Relaxed structures: In0.25Ga0.75As/In0.5625Al0.4375As on In0.375Al0.625As(001)

Each layer is strained to the substrate's lattice, and an alloy is one quasirandom cell.

A superlattice of the two layers (Al11As48Ga17In20), relaxed in r2SCAN:
96
Lattice="8.235 0 0 0 8.235 0 0 0 35.0214" pbc="T T T"
In 8.181 8.217 0.614
Ga 4.168 4.127 0.679
Ga 8.18 4.128 0.653
Ga 4.177 8.223 0.687
As 2.049 4.115 1.942
As 2.141 0.001 2.01
As 6.18 4.125 2.148
As 6.104 8.228 2.214
In 2.068 2.076 3.555
Ga 6.165 2.071 3.58
In 2.069 6.158 3.552
Ga 6.165 6.164 3.566
As 8.147 2.058 5.047
As 4.22 6.166 5.038
As 8.133 6.176 5.02
As 4.205 2.066 5.064
Ga 4.166 4.131 6.41
Ga 8.183 4.132 6.408
Ga 4.167 8.218 6.415
Ga 8.185 8.219 6.411
As 2.067 4.205 7.704
As 2.058 8.145 7.726
As 6.165 4.117 7.837
As 6.179 0 7.856
In 2.076 2.069 9.208
Ga 6.168 2.071 9.217
Ga 2.074 6.161 9.191
Ga 6.169 6.164 9.212
As 8.133 2.137 10.644
As 8.228 6.097 10.558
As 4.134 6.177 10.617
As 4.226 2.054 10.7
Ga 4.164 4.132 12.032
Ga 8.182 4.136 12.039
Ga 4.174 8.217 12.046
In 8.185 8.212 12.099
As 2.059 4.118 13.315
As 2.183 0 13.436
As 6.165 4.136 13.507
As 6.054 8.225 13.626
In 2.102 2.097 14.955
Ga 6.128 2.094 14.956
In 2.104 6.139 14.956
Ga 6.129 6.147 14.957
As 8.129 6.189 16.345
As 8.134 2.046 16.36
As 4.215 2.167 16.504
As 4.226 6.068 16.49
In 8.177 4.127 17.92
Al 4.175 4.128 17.971
In 4.171 8.226 17.978
In 8.169 8.224 17.968
As 2.142 4.207 19.341
As 6.09 4.114 19.502
As 2.049 8.15 19.498
As 6.174 0.008 19.658
In 2.068 2.114 20.922
Al 6.164 2.11 20.939
Al 2.067 6.125 20.87
Al 6.164 6.129 20.92
As 0.008 6.061 22.257
As 4.105 6.071 22.273
As 4.223 2.159 22.409
As 8.127 2.166 22.39
Al 4.143 4.156 23.812
Al 8.205 4.155 23.809
In 4.146 8.193 23.809
In 8.197 8.193 23.81
As 2.058 4.127 25.126
As 6.173 4.239 25.235
As 2.062 0.005 25.337
As 6.162 8.132 25.446
In 2.078 2.129 26.821
In 6.16 2.124 26.819
In 2.076 6.12 26.825
Al 6.162 6.124 26.819
As 4.23 6.058 28.327
As 8.127 6.146 28.257
As 0.003 2.076 28.379
As 4.118 2.168 28.449
Al 4.147 4.153 29.867
In 8.201 4.153 29.926
In 4.149 8.193 29.862
In 8.2 8.188 29.879
As 2.182 4.244 31.321
As 6.044 4.124 31.42
As 2.063 8.115 31.427
As 6.168 8.232 31.524
In 2.106 2.095 32.822
Al 6.136 2.094 32.819
Al 6.14 6.145 32.832
Al 2.104 6.141 32.863
As 8.218 6.056 34.149
As 8.128 2.173 34.215
As 4.147 6.177 34.29
As 4.234 2.056 34.353
